Relaxed surfaces of Ca2MnWO6 (P21/c)

Miller indices refer to the conventional cell with roughly a = 5.5 Å, b = 5.7 Å, c = 9.6 Å, beta = 124.7°. A slab's termination, or an adsorbate's site, needn't be the most stable one. Unless it was free, the lattice is the bulk crystal's, which may come from another functional.

A (10-2) slab (16 Ca, 8 Mn, 48 O and 8 W atoms), relaxed in r2SCAN+U:
80
Lattice="5.6683 0 0 0 9.5395 0 0 0 32.8313" pbc="T T F"
Mn 2.716 4.617 7.869
O 3.101 2.742 8.206
O 5.315 7.362 8.151
O 0.967 4.985 8.554
O 1.777 0.327 8.759
Ca 3.308 8.168 8.829
Ca 5.282 3.159 9
O 4.006 5.301 9.15
O 4.427 0.682 9.251
W 0.031 6.36 9.592
W 2.805 1.519 9.672
O 1.63 7.186 10.136
O 1.273 2.502 10.351
O 4.632 7.509 10.72
Ca 0.34 9.458 10.744
O 3.878 2.761 10.861
Ca 2.516 4.624 10.946
O 0.173 5.095 11.126
O 2.63 0.323 11.229
Mn 5.651 3.142 12.013
Mn 2.854 7.91 11.988
O 5.466 1.107 12.681
O 3.057 5.923 12.732
Ca 3.152 1.61 13.055
O 1.788 3.532 13.146
Ca 5.379 6.322 13.059
O 1.053 8.24 13.094
O 4.094 8.503 13.634
O 4.446 3.809 13.676
W 2.844 4.723 14.246
W 0.009 9.459 14.168
O 1.62 0.849 14.702
O 1.239 5.656 14.749
O 4.622 1.124 15.227
Ca 0.341 3.01 15.244
O 3.875 5.918 15.318
Ca 2.521 7.826 15.251
O 2.62 3.519 15.71
O 0.238 8.291 15.685
Mn 2.85 1.48 16.401
Mn 0.016 6.291 16.432
O 5.455 4.251 17.122
O 3.073 9.019 17.147
O 1.04 1.853 17.515
Ca 3.176 4.761 17.588
O 1.788 6.646 17.605
Ca 5.355 9.484 17.581
O 4.073 2.115 18.083
O 4.454 6.921 18.131
W 0.01 3.047 18.587
W 2.843 7.851 18.664
O 1.612 3.961 19.156
O 1.26 8.807 19.198
O 4.623 4.238 19.686
O 3.887 9.07 19.739
Ca 2.545 1.448 19.774
Ca 0.319 6.16 19.777
O 0.223 1.848 20.1
O 2.632 6.663 20.151
Mn 2.817 4.628 20.819
Mn 0.02 9.4 20.844
O 5.464 7.448 21.603
O 3.007 2.676 21.706
Ca 5.35 3.146 21.886
O 1.044 5.01 21.972
O 1.798 0.261 22.112
Ca 3.175 7.852 22.089
O 4.108 5.268 22.481
O 4.465 0.586 22.696
W 2.866 1.41 23.24
W 5.639 6.251 23.16
O 1.593 7.087 23.581
O 1.172 2.468 23.683
Ca 2.448 4.611 23.833
Ca 0.475 9.142 24.003
O 4.611 7.444 24.073
O 3.8 2.785 24.279
O 0.266 5.028 24.626
O 2.481 0.408 24.681
Mn 5.551 3.152 24.963

A (100) slab (16 Ca, 8 Mn, 48 O and 8 W atoms), relaxed in r2SCAN+U:
80
Lattice="5.6683 0 0 0 9.4866 0 0 0 32.9305" pbc="T T F"
Mn 2.969 4.453 8.003
O 4.883 4.103 8.106
O 3.725 8.515 8.311
Ca 3.179 1.301 8.634
O 1.722 3.141 8.579
Ca 5.268 6.506 8.821
O 1.087 8.133 8.932
O 5.356 1.46 9.074
O 2.964 6.053 9.11
W 0.023 3.196 9.629
W 2.718 7.911 9.719
O 0.313 4.996 10.333
O 2.605 0.204 10.46
O 4.052 3.093 10.623
Ca 0.215 0.002 10.811
O 4.421 7.631 10.787
O 1.051 2.623 11.149
Ca 2.486 4.825 11.112
O 1.83 7.215 11.334
Mn 2.794 1.663 11.998
Mn 0.009 6.393 12.021
O 4.626 0.717 12.683
O 3.959 5.368 12.796
Ca 5.349 3.256 12.966
Ca 3.161 8.042 12.993
O 1.598 0.314 13.163
O 1.246 4.998 13.217
O 3.065 3.022 13.608
O 5.441 7.794 13.622
W 5.668 0.124 14.204
W 2.859 4.834 14.281
O 0.205 1.941 14.806
O 2.626 6.657 14.804
O 4.066 9.42 15.272
Ca 2.505 1.677 15.429
O 4.423 4.648 15.374
Ca 0.323 6.415 15.384
O 1.053 9.027 15.703
O 1.808 4.22 15.76
Mn 2.835 8.05 16.444
Mn 0.001 3.268 16.486
O 3.888 2.291 17.227
O 4.642 7.097 17.171
Ca 5.339 0.154 17.501
Ca 3.158 4.903 17.547
O 1.589 6.669 17.556
O 1.232 1.898 17.659
O 5.46 4.661 18.127
O 3.039 9.377 18.125
W 0.024 6.484 18.649
W 2.833 1.707 18.727
O 2.607 3.523 19.308
O 0.231 8.296 19.322
O 4.081 6.32 19.713
O 4.432 1.517 19.767
Ca 0.327 3.276 19.937
Ca 2.515 8.061 19.965
O 1.125 5.949 20.135
O 1.792 1.114 20.247
Mn 5.629 0.168 20.932
Mn 2.843 4.924 20.91
O 4.664 4.103 21.596
Ca 5.32 6.492 21.819
O 3.885 8.694 21.782
Ca 3.05 1.829 22.119
O 1.587 3.686 22.143
O 1.218 8.224 22.308
O 5.439 1.627 22.47
O 3.147 6.321 22.597
W 5.553 3.407 23.212
W 2.857 8.122 23.302
O 0.13 5.264 23.82
O 2.522 0.371 23.857
O 3.921 3.184 23.999
Ca 2.434 4.811 24.109
Ca 0.345 0.53 24.297
O 4.556 8.176 24.352
O 0.891 2.803 24.619
O 2.049 7.215 24.825
Mn 0.135 6.865 24.928

A (110) slab (24 Ca, 12 Mn, 72 O and 12 W atoms), relaxed in r2SCAN+U with the first 46 atoms held:
120
Lattice="9.4866 0 0 3.2871 14.4469 0 0 0 25.4338" pbc="T T F"
Ca 8.009 5.389 10.897
Ca 4.909 12.612 10.897
Ca 9.508 1.877 11.024
Ca 6.408 9.101 11.024
O 5.419 4.631 11.117
O 11.806 11.854 11.117
O 3.02 5.847 11.307
O 9.407 13.071 11.307
Mn 6.387 2.776 11.638
O 10.162 4.063 11.565
W 4.837 6.387 11.638
Mn 3.287 9.999 11.638
O 7.063 11.287 11.565
W 11.224 13.611 11.638
O 2.611 1.488 11.71
O 8.998 8.711 11.71
O 6.654 6.927 11.968
O 3.554 14.151 11.968
O 7.355 0.92 12.159
O 4.255 8.144 12.159
Ca 3.266 3.674 12.251
Ca 9.653 10.897 12.251
Ca 4.765 0.162 12.378
Ca 11.151 7.386 12.378
O 7.764 3.966 12.793
O 4.664 11.19 12.793
O 9.395 6.078 13.245
O 6.295 13.302 13.245
O 5.022 2.528 13.323
O 11.409 9.752 13.323
Mn 1.644 0.552 13.394
W 9.58 4.163 13.394
Mn 8.03 7.775 13.394
W 6.481 11.387 13.394
O 9.766 2.249 13.544
O 4.652 5.798 13.466
O 6.666 9.472 13.544
O 11.039 13.022 13.466
O 1.91 4.36 13.996
O 8.297 11.584 13.996
Ca 8.009 0.941 14.41
Ca 4.909 8.164 14.41
Ca 6.408 4.653 14.537
Ca 3.308 11.876 14.537
O 5.419 0.183 14.63
O 2.319 7.407 14.63
O 8.965 4.173 7.016
O 5.866 11.396 7.015
O 5.99 3.21 7.633
O 2.89 10.435 7.633
Ca 9.795 6.168 7.696
Ca 6.693 13.391 7.697
O 8.175 1.664 7.788
O 5.075 8.888 7.788
O 3.817 1.125 8.113
W 7.715 3.457 8.073
O 10.204 8.349 8.113
W 4.616 10.68 8.073
O 2.485 5.784 8.266
O 8.871 13.007 8.266
Mn 9.487 0.096 8.359
Mn 6.387 7.319 8.359
O 7.205 5.443 8.524
O 4.109 12.668 8.523
Ca 6.109 0.726 8.618
Ca 3.009 7.95 8.619
Ca 4.556 4.67 8.804
Ca 10.942 11.894 8.804
O 1.353 1.187 9.325
O 7.74 8.41 9.325
W 3.173 1.422 9.821
O 3.043 3.3 9.818
O 4.942 6.955 9.792
W 9.56 8.645 9.821
O 9.429 10.523 9.818
O 11.329 14.178 9.792
O 7.95 3.256 9.911
O 4.85 10.48 9.91
Mn 1.715 5.045 9.977
O 9.738 6.622 10.05
Mn 8.101 12.269 9.977
O 6.638 13.846 10.051
O 5.027 1.56 10.462
O 11.414 8.784 10.463
O 2.997 1.405 14.846
O 9.384 8.629 14.846
Mn 3.187 5.526 14.995
Mn 9.574 12.749 14.995
W 4.811 1.963 15.199
O 6.702 6.868 15.153
W 11.198 9.186 15.199
O 3.602 14.092 15.152
O 9.102 4.275 15.285
O 6.002 11.498 15.285
O 6.705 2.441 15.432
O 3.605 9.664 15.433
O 4.391 3.811 15.536
O 10.778 11.035 15.536
Ca 1.661 2.993 15.899
Ca 8.048 10.216 15.899
Ca 10.135 6.523 16.382
Ca 7.035 13.747 16.382
Mn 7.987 3.276 16.731
Mn 4.888 10.5 16.731
O 9.364 1.642 16.795
O 2.338 5.045 16.815
O 6.265 8.865 16.795
O 8.725 12.268 16.815
O 4.575 1.514 16.944
O 6.74 4.948 16.947
O 10.962 8.738 16.944
O 3.641 12.171 16.947
W 6.664 6.971 17.018
W 3.564 14.195 17.017
Ca 4.436 4.594 17.631
Ca 10.822 11.817 17.63
O 8.282 7.101 17.729
O 5.182 14.325 17.729
O 5.182 6.697 17.999
O 11.568 13.92 17.998
